Relaxed structures from a DFT study of S substituting for Si at the Σ5 (310)[001] symmetric tilt grain boundary in fluorite NiSi2

They can include metastable forms and reference structures, such as a clean host or a free molecule. Learned potentials proposed many of the starting structures, and made any amorphous part.

A periodic cell (Ni56SSi111), relaxed in r2SCAN with the first 26 atoms held:
168
Lattice="5.3861 8.5162 0 -5.3861 8.5162 0 0 0 24.5604" pbc="T T T"
Ni -2.555 5.174 0.981
Ni 2.831 5.174 0.981
Si -3.897 9 1.099
Si 1.489 9.001 1.099
Si -1.43 9.138 1.162
Si 3.956 9.138 1.162
Ni 0.074 2.162 1.95
Ni 0.074 10.678 1.95
Ni -0.148 6.167 22.592
Ni -0.148 14.683 22.592
Si -3.992 10.443 22.722
Si 1.394 10.443 22.722
Si -1.388 10.543 22.737
Si 3.998 10.544 22.737
Si -1.474 4.523 23.595
Si -1.474 13.039 23.595
Si 1.407 4.787 23.678
Ni -2.56 8.873 23.684
Ni 2.826 8.874 23.684
Si 1.407 13.303 23.678
Ni -4.142 7.049 24.383
Si -1.248 7.027 24.362
Ni 1.244 7.049 24.383
Si 4.138 7.027 24.362
Si 0.133 2.947 24.469
Si 0.133 11.463 24.469
Si -3.951 6.646 2.027
Si 1.435 6.646 2.028
Si -1.296 6.66 2.137
Si 4.09 6.661 2.137
Si -1.291 3.99 2.627
Si 1.469 3.996 2.634
Si -1.291 12.507 2.627
Si 1.47 12.511 2.635
Ni -2.606 8.31 3.017
Ni 2.781 8.311 3.019
Ni 0.086 5.715 3.648
Ni 0.088 14.232 3.647
Si -3.971 10.012 3.685
Si -1.247 10.015 3.712
Si 1.413 10.011 3.687
Si 4.143 10.014 3.714
Ni -2.61 11.721 4.494
Ni 2.777 11.719 4.497
Si -3.976 7.409 4.579
Si -1.244 7.429 4.621
Si 1.406 7.412 4.578
Si 4.148 7.43 4.619
Si -1.271 4.872 5.317
Si 1.435 4.869 5.313
Si -1.27 13.388 5.313
Si 1.437 13.386 5.314
Ni 0.106 0.611 5.427
Ni 0.095 9.127 5.427
Si -1.271 2.308 6.195
Si 1.462 2.31 6.2
Ni 2.765 6.553 6.25
Si -1.274 10.828 6.196
Si 1.456 10.824 6.197
Ni -2.623 6.552 6.258
Ni 0.086 4.012 6.986
Ni 0.085 12.53 6.982
Si -3.959 8.256 7.111
Si -1.26 8.255 7.109
Si 1.423 8.251 7.103
Si 4.129 8.253 7.101
Si -1.261 5.675 7.905
Si 1.41 5.684 7.901
Ni -2.578 9.942 7.912
Ni 2.802 9.931 7.899
Si -1.26 14.193 7.898
Si 1.403 14.202 7.91
Si 1.443 3.136 8.675
Si -1.267 3.155 8.683
Si -1.238 11.66 8.7
Si 1.458 11.663 8.663
Ni 0.05 7.372 8.771
Ni 0.046 15.894 8.774
Ni -2.609 4.814 9.546
Ni 2.786 4.802 9.536
Si -3.962 9.083 9.588
Si 1.437 9.062 9.588
Si -1.291 9.113 9.796
Si 4.066 9.09 9.786
Ni 0.107 2.328 10.267
Ni 0.178 10.85 10.279
Si -1.384 6.577 10.45
Si -3.99 6.489 10.465
Si 1.39 6.464 10.454
Si 4.013 6.549 10.454
Si 1.433 3.976 11.229
Si -1.36 12.243 11.341
Si 1.474 12.499 11.29
Si -1.402 3.733 11.377
Ni 2.575 8.122 11.408
Ni -2.803 8.174 11.387
Si -4.189 9.991 12.049
Ni -1.14 9.954 12.096
Si 1.281 9.994 12.07
Ni 4.122 9.981 12.086
Si -0.116 5.555 12.202
Si -0.079 14.083 12.22
Ni -2.842 11.66 13.005
Ni 2.549 11.84 13.226
Si 1.418 7.859 13.441
Si -3.944 7.962 13.439
Si 3.921 8.025 13.377
Si -1.497 8.081 13.395
Ni -0.191 6.386 14.238
Ni 0.016 14.974 14.224
Si -1.432 10.411 14.321
Si 3.935 10.382 14.298
S 3.013 4.857 14.393
Si -4.089 10.38 14.403
Si 1.29 10.373 14.414
Si -1.622 4.532 14.888
Si 1.18 13.042 14.925
Si 1.01 4.658 15.071
Ni 2.592 8.709 15.284
Ni -2.79 8.759 15.318
Ni -0.108 2.819 15.913
Si -4.131 7.032 16.017
Si -1.465 7.057 16
Si 1.189 7.057 16.011
Si 4.019 7.061 15.984
Ni -0.029 11.224 15.984
Ni -2.786 5.313 16.805
Ni 2.594 5.34 16.785
Si 3.971 9.607 16.849
Si -4.141 9.631 16.911
Si -1.41 9.628 16.879
Si 1.257 9.579 16.923
Si -1.444 3.646 17.609
Si 1.279 3.634 17.611
Si -1.417 12.162 17.577
Si 1.266 12.152 17.607
Ni -0.116 7.888 17.742
Ni -0.079 16.455 17.743
Si -1.462 6.186 18.504
Si 1.267 6.203 18.495
Si -1.436 14.719 18.458
Si 1.271 14.725 18.492
Ni -2.764 10.479 18.566
Ni 2.646 10.465 18.554
Ni -0.072 4.488 19.281
Ni -0.077 13.025 19.287
Si -4.114 8.775 19.407
Si -1.432 8.77 19.404
Si 1.267 8.767 19.39
Si 3.974 8.772 19.416
Si -1.392 2.816 20.203
Si 1.268 2.83 20.208
Ni -2.804 7.078 20.217
Ni 2.589 7.073 20.192
Si -1.397 11.354 20.182
Si 1.271 11.354 20.185
Si -1.44 5.359 20.968
Si 1.252 5.353 20.997
Si -1.438 13.877 20.97
Si 1.249 13.869 21
Ni -0.034 1.125 21.077
Ni -0.04 9.652 21.052
Ni -2.769 12.219 21.841
Ni 2.615 12.215 21.837
Si -1.415 7.947 21.878
Si 3.969 7.939 21.875
Si -4.075 7.904 22.088
Si 1.307 7.908 22.079

A periodic cell (Ni56SSi111), relaxed in r2SCAN with the first 26 atoms held:
168
Lattice="5.3861 8.5162 0 -5.3861 8.5162 0 0 0 24.5604" pbc="T T T"
Ni -2.555 5.174 0.981
Ni 2.831 5.174 0.981
Si -3.897 9 1.099
Si 1.489 9.001 1.099
Si -1.43 9.138 1.162
Si 3.956 9.138 1.162
Ni 0.074 2.162 1.95
Ni 0.074 10.678 1.95
Ni -0.148 6.167 22.592
Ni -0.148 14.683 22.592
Si -3.992 10.443 22.722
Si 1.394 10.443 22.722
Si -1.388 10.543 22.737
Si 3.998 10.544 22.737
Si -1.474 4.523 23.595
Si -1.474 13.039 23.595
Si 1.407 4.787 23.678
Ni -2.56 8.873 23.684
Ni 2.826 8.874 23.684
Si 1.407 13.303 23.678
Ni -4.142 7.049 24.383
Si -1.248 7.027 24.362
Ni 1.244 7.049 24.383
Si 4.138 7.027 24.362
Si 0.133 2.947 24.469
Si 0.133 11.463 24.469
Si -3.95 6.645 2.029
Si 1.43 6.643 2.03
Si -1.296 6.657 2.141
Si 4.089 6.66 2.138
Si -1.294 3.987 2.632
Si 1.47 3.999 2.632
Si -1.288 12.505 2.621
Si 1.47 12.508 2.638
Ni -2.604 8.307 3.021
Ni 2.775 8.308 3.019
Ni 0.088 14.227 3.646
Ni 0.083 5.709 3.658
Si -3.972 10.006 3.679
Si -1.239 10.013 3.716
Si 1.409 10.009 3.691
Si 4.138 10.014 3.715
Ni -2.597 11.724 4.476
Ni 2.775 11.716 4.5
Si -3.979 7.407 4.583
Si -1.246 7.426 4.628
Si 1.402 7.411 4.582
Si 4.144 7.423 4.618
Si -1.279 4.869 5.328
Si 1.434 4.859 5.325
Si -1.265 13.384 5.317
Si 1.436 13.384 5.317
Ni 0.091 0.601 5.425
Ni 0.094 9.126 5.441
Si -3.927 10.813 6.132
Si -1.279 2.302 6.213
Ni 2.768 6.556 6.249
Si -1.289 10.827 6.216
Si 1.463 10.822 6.212
Ni -2.628 6.556 6.265
Ni 0.057 4.019 6.987
Ni 0.094 12.523 6.987
Si -3.975 8.26 7.126
Si -1.278 8.263 7.111
Si 1.416 8.255 7.12
Si 4.122 8.252 7.107
Si -1.277 5.677 7.922
Si 1.389 5.754 7.899
Ni -2.575 9.92 7.942
Ni 2.793 9.922 7.936
Si -1.285 14.163 7.909
Si 1.399 14.196 7.913
S 1.412 3.124 8.686
Si -1.163 11.646 8.746
Si 1.438 11.653 8.701
Si -1.309 3.139 8.752
Ni 0.018 7.403 8.783
Ni 0.018 15.866 8.776
Ni -2.634 4.812 9.572
Ni 2.762 4.787 9.572
Si 1.421 9.054 9.619
Si -3.974 8.978 9.655
Si -1.301 9.134 9.827
Si 4.093 9.117 9.813
Ni 0.2 2.327 10.371
Si 3.992 6.539 10.435
Si -1.375 6.557 10.445
Ni 0.207 10.837 10.383
Si -4.013 6.47 10.471
Si 1.365 6.46 10.456
Si -1.394 3.746 11.387
Si 1.48 4.039 11.435
Ni -2.783 8.078 11.441
Ni 2.589 8.084 11.405
Si -1.412 12.248 11.383
Si 1.482 12.525 11.356
Ni 3.958 10.04 12.041
Si -3.843 10.083 12.027
Si 1.495 10.055 12.05
Ni -1.404 10.039 12.066
Si -0.14 5.578 12.234
Si -0.131 14.081 12.21
Ni -2.782 11.907 13.349
Ni 2.592 11.901 13.312
Si -3.971 7.931 13.449
Si 1.426 7.918 13.442
Si -1.477 8.056 13.409
Si 3.911 8.055 13.386
Ni -0.067 14.883 14.243
Ni -0.065 6.377 14.26
Si -1.407 10.377 14.32
Si 3.98 10.378 14.297
Si -4.119 10.362 14.383
Si 1.282 10.369 14.398
Si -1.449 4.536 14.941
Si 1.304 4.545 14.944
Si 1.303 13.057 14.928
Si -1.441 13.053 14.955
Ni -2.78 8.737 15.307
Ni 2.616 8.735 15.301
Ni -0.075 2.811 15.934
Ni -0.067 11.325 15.943
Si -4.13 7.025 16
Si -1.416 7.033 15.981
Si 1.262 7.031 16.008
Si 3.975 7.029 15.973
Ni -2.769 5.322 16.794
Ni 2.621 5.325 16.802
Si -4.138 9.616 16.905
Si -1.401 9.631 16.868
Si 1.254 9.611 16.906
Si 3.987 9.632 16.863
Si 1.282 3.648 17.604
Si -1.428 3.651 17.602
Si -1.426 12.167 17.606
Si 1.285 12.163 17.61
Ni -0.094 7.91 17.717
Ni -0.094 16.423 17.713
Si -1.45 6.21 18.496
Si 1.278 6.212 18.494
Ni -2.755 10.484 18.549
Ni 2.635 10.481 18.549
Si -1.448 14.727 18.5
Si 1.278 14.727 18.491
Ni -0.077 4.504 19.274
Ni -0.075 13.021 19.277
Si -4.116 8.774 19.387
Si -1.421 8.776 19.397
Si 1.271 8.775 19.39
Si 3.966 8.773 19.396
Si -1.395 2.831 20.198
Si 1.269 2.841 20.194
Ni -2.801 7.089 20.208
Ni 2.585 7.09 20.21
Si -1.397 11.348 20.199
Si 1.271 11.356 20.194
Si -1.441 5.367 20.968
Si 1.251 5.359 20.995
Si -1.441 13.883 20.969
Si 1.253 13.876 20.996
Ni -0.037 1.131 21.054
Ni -0.038 9.648 21.055
Ni -2.772 12.221 21.839
Ni 2.615 12.221 21.839
Si -1.414 7.947 21.878
Si 3.972 7.948 21.879
Si -4.077 7.909 22.085
Si 1.309 7.91 22.086

A periodic cell (Ni56SSi111), relaxed in r2SCAN with the first 26 atoms held:
168
Lattice="5.3861 8.5162 0 -5.3861 8.5162 0 0 0 24.5604" pbc="T T T"
Ni -2.555 5.174 0.981
Ni 2.831 5.174 0.981
Si -3.897 9 1.099
Si 1.489 9.001 1.099
Si -1.43 9.138 1.162
Si 3.956 9.138 1.162
Ni 0.074 2.162 1.95
Ni 0.074 10.678 1.95
Ni -0.148 6.167 22.592
Ni -0.148 14.683 22.592
Si -3.992 10.443 22.722
Si 1.394 10.443 22.722
Si -1.388 10.543 22.737
Si 3.998 10.544 22.737
Si -1.474 4.523 23.595
Si -1.474 13.039 23.595
Si 1.407 4.787 23.678
Ni -2.56 8.873 23.684
Ni 2.826 8.874 23.684
Si 1.407 13.303 23.678
Ni -4.142 7.049 24.383
Si -1.248 7.027 24.362
Ni 1.244 7.049 24.383
Si 4.138 7.027 24.362
Si 0.133 2.947 24.469
Si 0.133 11.463 24.469
Si -3.944 6.647 2.031
Si 1.445 6.652 2.03
Si -1.289 6.657 2.138
Si 4.098 6.656 2.14
Si -1.284 3.993 2.628
Si 1.483 3.993 2.638
Si -1.277 12.505 2.625
Si 1.479 12.508 2.636
Ni -2.596 8.311 3.017
Ni 2.797 8.311 3.023
Ni 0.1 5.721 3.65
Si -3.96 10.008 3.695
Si -1.223 10.005 3.714
Si 1.428 10.017 3.685
Si 4.159 10.01 3.73
Ni 0.099 14.228 3.65
Ni -2.575 11.709 4.488
Ni 2.793 11.723 4.498
Si -3.964 7.409 4.579
Si -1.223 7.439 4.619
Si 1.431 7.408 4.588
Si 4.164 7.429 4.629
Si -1.248 4.872 5.314
Si 1.477 4.866 5.294
Si -1.244 13.379 5.323
Si 1.456 13.388 5.323
Ni 0.129 9.132 5.431
Ni 0.123 0.601 5.464
Si -1.247 2.315 6.201
Si -3.882 10.818 6.203
Si -1.249 10.822 6.209
Si 1.493 10.825 6.218
Ni 2.792 6.546 6.265
Ni -2.604 6.566 6.252
Ni 0.145 4.008 6.952
Ni 0.115 12.521 7.002
Si 4.16 8.231 7.148
Si -1.238 8.268 7.099
Si 1.463 8.268 7.109
Si -3.943 8.242 7.151
Si -1.182 5.691 7.848
Si 1.425 5.694 7.908
Ni -2.554 9.939 7.943
Ni 2.845 9.934 7.929
Si -1.24 14.171 7.915
Si 1.462 14.19 7.921
Si -1.153 3.117 8.675
Si 1.458 3.137 8.684
Si -1.214 11.682 8.719
Si 1.503 11.673 8.707
Ni 0.077 7.426 8.774
Ni 0.065 15.849 8.857
Ni -2.448 4.776 9.453
Ni 2.767 4.806 9.561
Si -3.937 9.055 9.615
Si 1.416 9.146 9.601
Si 4.101 9.139 9.821
Si -1.267 9.16 9.828
Ni 0.198 2.315 10.346
Si -3.883 6.389 10.448
Si -1.348 6.579 10.404
Si 3.929 6.616 10.428
Ni 0.187 10.957 10.379
Si 1.391 6.502 10.464
Si 1.446 4.001 11.33
Si 1.523 12.683 11.286
Si -1.395 3.763 11.351
Ni -2.792 8.096 11.416
Ni 2.545 8.196 11.392
Si -1.491 12.194 11.368
Si -3.929 10.045 12.042
Ni -1.378 10.032 12.069
Si 1.421 10.121 12.056
Ni 3.981 10.09 12.052
Si -0.124 5.589 12.203
S -0.897 14.096 12.252
Ni -2.875 11.839 13.331
Ni 2.533 11.964 13.269
Si -4.006 7.899 13.415
Si 1.4 7.961 13.425
Si -1.495 8.052 13.397
Si 3.882 8.175 13.405
Ni -0.07 6.381 14.238
Ni -0.151 14.869 14.188
Si -1.454 10.367 14.322
Si 3.928 10.458 14.301
Si -4.172 10.325 14.397
Si 1.255 10.411 14.396
Si 1.265 4.535 14.937
Si -1.474 4.55 14.933
Si 1.253 13.063 14.9
Si -1.507 13 15.016
Ni -2.823 8.698 15.292
Ni 2.58 8.777 15.297
Ni -0.102 2.816 15.943
Si 3.92 7.029 15.939
Si -4.179 6.984 15.951
Si -1.435 7.02 15.968
Si 1.242 7.04 15.993
Ni -0.11 11.305 15.953
Ni -2.805 5.309 16.774
Ni 2.58 5.328 16.811
Si -4.163 9.608 16.897
Si -1.44 9.604 16.861
Si 1.221 9.614 16.914
Si 3.961 9.637 16.867
Si -1.457 3.649 17.608
Si 1.253 3.646 17.611
Si -1.455 12.168 17.614
Si 1.256 12.151 17.609
Ni -0.116 7.897 17.709
Ni -0.122 16.403 17.674
Si -1.478 6.2 18.484
Si 1.255 6.212 18.501
Si 3.913 6.204 18.496
Ni -2.777 10.481 18.541
Si 1.259 14.725 18.482
Ni 2.612 10.476 18.557
Ni -0.103 4.503 19.277
Ni -0.093 13.018 19.277
Si -4.138 8.761 19.366
Si -1.434 8.776 19.395
Si 1.249 8.767 19.386
Si 3.955 8.766 19.384
Si -1.412 2.827 20.2
Si 1.255 2.841 20.193
Ni -2.814 7.089 20.201
Ni 2.574 7.09 20.211
Si -1.412 11.341 20.196
Si 1.258 11.357 20.199
Ni -0.045 1.124 21.044
Si -1.453 5.37 20.972
Si 1.24 5.356 20.991
Si -1.449 13.885 20.971
Si 1.243 13.874 20.991
Ni -0.047 9.646 21.054
Ni -2.78 12.221 21.838
Ni 2.607 12.223 21.842
Si -1.423 7.943 21.874
Si 3.966 7.945 21.877
Si -4.081 7.911 22.086
Si 1.305 7.913 22.087

A periodic cell (Ni56SSi111), relaxed in r2SCAN with the first 26 atoms held:
168
Lattice="5.3861 8.5162 0 -5.3861 8.5162 0 0 0 24.5604" pbc="T T T"
Ni -2.555 5.174 0.981
Ni 2.831 5.174 0.981
Si -3.897 9 1.099
Si 1.489 9.001 1.099
Si -1.43 9.138 1.162
Si 3.956 9.138 1.162
Ni 0.074 2.162 1.95
Ni 0.074 10.678 1.95
Ni -0.148 6.167 22.592
Ni -0.148 14.683 22.592
Si -3.992 10.443 22.722
Si 1.394 10.443 22.722
Si -1.388 10.543 22.737
Si 3.998 10.544 22.737
Si -1.474 4.523 23.595
Si -1.474 13.039 23.595
Si 1.407 4.787 23.678
Ni -2.56 8.873 23.684
Ni 2.826 8.874 23.684
Si 1.407 13.303 23.678
Ni -4.142 7.049 24.383
Si -1.248 7.027 24.362
Ni 1.244 7.049 24.383
Si 4.138 7.027 24.362
Si 0.133 2.947 24.469
Si 0.133 11.463 24.469
Si -3.95 6.648 2.032
Si 1.437 6.648 2.032
Si -1.297 6.662 2.141
Si 4.09 6.662 2.14
Si -1.291 3.994 2.633
Si 1.469 3.999 2.639
Si -1.292 12.508 2.634
Si 1.471 12.513 2.638
Ni -2.603 8.315 3.023
Ni 2.786 8.315 3.023
Ni 0.088 5.723 3.656
Si -3.973 10.016 3.696
Si -1.244 10.025 3.718
Si 1.417 10.018 3.688
Si 4.144 10.022 3.725
Ni 0.087 14.236 3.653
Ni -2.615 11.728 4.51
Ni 2.777 11.728 4.504
Si -3.98 7.42 4.585
Si -1.238 7.437 4.629
Si 1.411 7.42 4.586
Si 4.148 7.437 4.63
Si -1.269 4.881 5.326
Si 1.431 4.88 5.331
Si -1.271 13.397 5.323
Si 1.434 13.392 5.322
Ni 0.107 9.145 5.432
Ni 0.103 0.622 5.454
Si -1.273 2.327 6.214
Si 1.461 2.328 6.226
Si -1.273 10.834 6.209
Si 1.465 10.841 6.218
Ni -2.624 6.564 6.265
Ni 2.766 6.567 6.268
Ni 0.075 4.031 7.018
Ni 0.08 12.539 7.003
Si -3.957 8.266 7.13
Si -1.256 8.273 7.101
Si 1.432 8.278 7.116
Si 4.124 8.271 7.129
Si -1.27 5.696 7.922
Si 1.415 5.695 7.922
Ni -2.57 9.95 7.939
Ni 2.812 9.966 7.939
Si -1.27 14.194 7.91
Si 1.409 14.204 7.905
Si 1.448 3.153 8.699
Si -1.221 11.669 8.733
Si 1.446 11.676 8.699
Si -1.233 3.166 8.753
Ni 0.05 7.406 8.771
Ni 0.037 15.898 8.814
Ni -2.627 4.83 9.594
Ni 2.782 4.805 9.584
Si -3.957 9.098 9.608
Si 1.427 9.091 9.612
Si -1.282 9.152 9.815
Si 4.09 9.161 9.813
Ni 0.192 2.347 10.371
Si -3.927 6.546 10.392
Si -1.343 6.6 10.437
Si 3.976 6.585 10.415
Ni 0.192 10.883 10.38
Si 1.369 6.49 10.459
Si -1.372 3.765 11.399
Si 1.454 4.043 11.354
Ni -2.789 8.124 11.416
Ni 2.597 8.098 11.406
Si -1.461 12.216 11.372
Si 1.512 12.511 11.355
Si -3.873 10.097 12.036
Ni 3.923 10.081 12.033
Si 1.45 10.046 12.057
Ni -1.393 10.051 12.065
S -0.173 14.015 12.076
Si -0.13 5.601 12.224
Ni -2.808 11.906 13.307
Ni 2.565 11.924 13.309
Si 1.419 7.93 13.444
Si -3.985 7.964 13.429
Si -1.482 8.068 13.4
Si 3.911 8.11 13.379
Ni -0.087 14.852 14.131
Ni -0.069 6.384 14.251
Si -1.434 10.379 14.318
Si 3.962 10.404 14.298
Si -4.122 10.371 14.39
Si 1.28 10.371 14.404
Si -1.45 4.537 14.944
Si 1.284 4.542 14.937
Si 1.286 13.038 14.934
Si -1.466 13.026 14.951
Ni -2.8 8.721 15.294
Ni 2.618 8.734 15.295
Ni -0.081 2.809 15.935
Si -4.147 6.985 15.935
Si 3.968 6.996 15.91
Ni -0.087 11.299 15.945
Si -1.425 7.028 15.976
Si 1.259 7.028 16.003
Ni -2.787 5.311 16.78
Ni 2.616 5.315 16.787
Si -4.149 9.608 16.898
Si -1.417 9.609 16.866
Si 1.248 9.597 16.905
Si 3.984 9.627 16.86
Si -1.437 3.645 17.601
Si 1.277 3.64 17.605
Si 1.273 12.148 17.608
Si -1.435 12.155 17.608
Ni -0.1 7.895 17.712
Ni -0.101 16.39 17.661
Si -1.463 6.2 18.489
Si 1.278 6.204 18.489
Ni -2.764 10.473 18.546
Ni 2.629 10.472 18.547
Si -1.455 14.714 18.49
Si 1.273 14.717 18.484
Ni -0.083 4.501 19.268
Ni -0.081 13.01 19.276
Si -4.127 8.755 19.364
Si -1.422 8.769 19.397
Si 1.263 8.766 19.388
Si 3.968 8.757 19.373
Si -1.4 2.827 20.195
Si 1.264 2.837 20.193
Ni -2.806 7.084 20.203
Ni 2.584 7.084 20.205
Si -1.403 11.339 20.197
Si 1.27 11.35 20.196
Ni -0.041 1.12 21.04
Si -1.442 5.364 20.967
Si 1.247 5.356 20.991
Si -1.441 13.88 20.968
Si 1.248 13.871 20.992
Ni -0.04 9.644 21.055
Ni -2.776 12.22 21.838
Ni 2.614 12.22 21.838
Si -1.42 7.944 21.876
Si 3.969 7.944 21.876
Si -4.077 7.908 22.085
Si 1.311 7.909 22.085

A slab (Ni56SSi111), relaxed in r2SCAN with the first 26 atoms held:
168
Lattice="5.3861 8.5162 0 -5.3861 8.5162 0 0 0 37.64" pbc="T T F"
Ni -0.23 6.217 18.13
Ni -0.23 14.733 18.13
Si -4.056 10.479 18.212
Si 1.33 10.479 18.212
Si -1.439 10.577 18.234
Si 3.947 10.577 18.234
Si -1.525 4.531 19.101
Si -1.525 13.046 19.101
Si 1.354 4.805 19.171
Ni -2.628 8.946 19.198
Ni 2.758 8.946 19.198
Si 1.354 13.321 19.171
Ni -4.043 7.02 19.839
Si -1.496 6.996 19.829
Ni 1.343 7.019 19.839
Si 3.89 6.996 19.829
Si 0.082 2.97 19.974
Si 0.082 11.487 19.974
Ni -2.606 5.163 21.07
Ni 2.78 5.162 21.07
Si -3.947 8.991 21.174
Si 1.439 8.991 21.174
Si -1.452 9.127 21.224
Si 3.934 9.127 21.224
Ni 0.034 2.175 22.011
Ni 0.034 10.691 22.011
S -2.345 10.924 5.84
Si 2.547 12.65 6.511
Si 1.45 2.623 7.297
Si 1.203 10.903 7.272
Si -1.123 11.486 7.55
Si -0.938 3.258 7.679
Si 0.781 13.411 7.977
Si 0.821 4.854 8.132
Ni -0.04 1.117 8.177
Ni -0.076 9.416 8.284
Si -1.603 7.837 8.939
Si 1.417 7.825 8.918
Si -4.034 7.922 8.876
Si 3.845 7.928 8.887
Ni -2.786 12.04 9.049
Ni 2.467 12.03 8.976
Ni -0.067 14.752 9.691
Ni -0.078 6.209 9.78
Si -1.456 10.335 9.817
Si -4.136 10.39 9.85
Si 3.92 10.397 9.77
Si 1.239 10.352 9.851
Si -1.497 4.511 10.51
Si 1.235 4.47 10.617
Si 1.203 13.013 10.573
Si -1.446 13.066 10.564
Ni -2.824 8.764 10.799
Ni 2.607 8.778 10.791
Si -4.19 7.046 11.422
Si -1.446 7.04 11.422
Si 3.961 7.041 11.385
Si 1.221 7.064 11.442
Ni -0.135 2.786 11.509
Ni -0.121 11.303 11.503
Ni -2.828 5.374 12.309
Ni 2.578 5.391 12.327
Si -4.183 9.617 12.389
Si -1.465 9.634 12.381
Si 1.225 9.621 12.376
Si 3.932 9.634 12.385
Si -1.49 3.675 13.128
Si 1.234 3.677 13.146
Si -1.484 12.187 13.128
Si 1.235 12.183 13.147
Ni -0.136 7.917 13.178
Ni -0.142 16.409 13.173
Si -1.503 6.244 14.008
Si 1.228 6.249 14.008
Si 3.884 6.244 14.029
Si 1.224 14.751 14.003
Ni -2.822 10.509 14.061
Ni 2.574 10.505 14.063
Ni -0.131 4.539 14.797
Ni -0.132 13.044 14.802
Si -4.178 8.793 14.866
Si -1.47 8.798 14.882
Si 1.21 8.798 14.874
Si 3.918 8.788 14.878
Si -1.451 2.862 15.702
Si 1.206 2.866 15.708
Ni -2.858 7.13 15.722
Ni 2.526 7.134 15.737
Si -1.456 11.373 15.704
Si 1.21 11.377 15.707
Ni -0.097 1.146 16.543
Si -1.496 5.408 16.481
Si 1.182 5.407 16.519
Ni -0.098 9.664 16.548
Si -1.498 13.922 16.483
Si 1.184 13.921 16.518
Ni -2.831 12.259 17.337
Ni 2.558 12.258 17.336
Si -1.474 7.992 17.39
Si 3.913 7.995 17.395
Si -4.135 7.937 17.599
Si 1.251 7.938 17.601
Si -4.002 6.657 22.083
Si 1.383 6.657 22.082
Si -1.303 6.675 22.176
Si 4.083 6.674 22.176
Si -1.335 3.992 22.71
Si 1.429 3.997 22.71
Si -1.335 12.508 22.71
Si 1.429 12.514 22.71
Ni -2.645 8.308 23.074
Ni 2.741 8.307 23.073
Ni 0.05 5.703 23.704
Si -4.003 10.021 23.745
Si 1.383 10.021 23.745
Ni 0.05 14.22 23.704
Si -1.296 10.025 23.768
Si 4.09 10.025 23.768
Si -4.014 7.4 24.64
Si 1.373 7.4 24.64
Ni -2.651 11.72 24.56
Ni 2.735 11.72 24.56
Si -1.278 7.413 24.668
Si 4.108 7.414 24.668
Ni 0.054 0.624 25.442
Si -1.29 4.852 25.392
Si 1.382 4.85 25.397
Ni 0.054 9.139 25.442
Si -1.29 13.369 25.392
Si 1.382 13.366 25.397
Si -1.314 2.314 26.279
Si 1.408 2.315 26.279
Ni -2.649 6.517 26.289
Ni 2.737 6.516 26.289
Si -1.313 10.83 26.279
Si 1.408 10.831 26.279
Ni 0.044 3.989 27.086
Si -3.963 8.265 27.102
Si -1.329 8.265 27.103
Si 1.424 8.265 27.102
Si 4.057 8.265 27.103
Ni 0.044 12.505 27.086
Ni -2.643 9.941 27.923
Ni 2.743 9.941 27.924
Si -1.293 5.669 27.982
Si 1.383 5.669 27.982
Si -1.293 14.185 27.982
Si 1.383 14.185 27.982
Ni 0.045 7.41 28.637
Ni 0.045 15.926 28.637
Si -1.333 3.155 28.884
Si 1.426 3.153 28.877
Si -1.333 11.671 28.884
Si 1.426 11.669 28.878
Ni -2.649 4.89 29.618
Ni 2.737 4.89 29.618
Si -3.997 9.032 29.714
Si -1.296 9.034 29.72
Si 1.389 9.033 29.714
Si 4.09 9.034 29.72
Ni 0.049 2.181 30.315
Ni 0.048 10.697 30.315
Si -1.156 6.488 30.467
Si 1.247 6.486 30.468
Si -1.157 15.004 30.467
Si 1.246 15.002 30.468
Ni -2.649 7.996 31.139
Ni 2.738 7.997 31.139
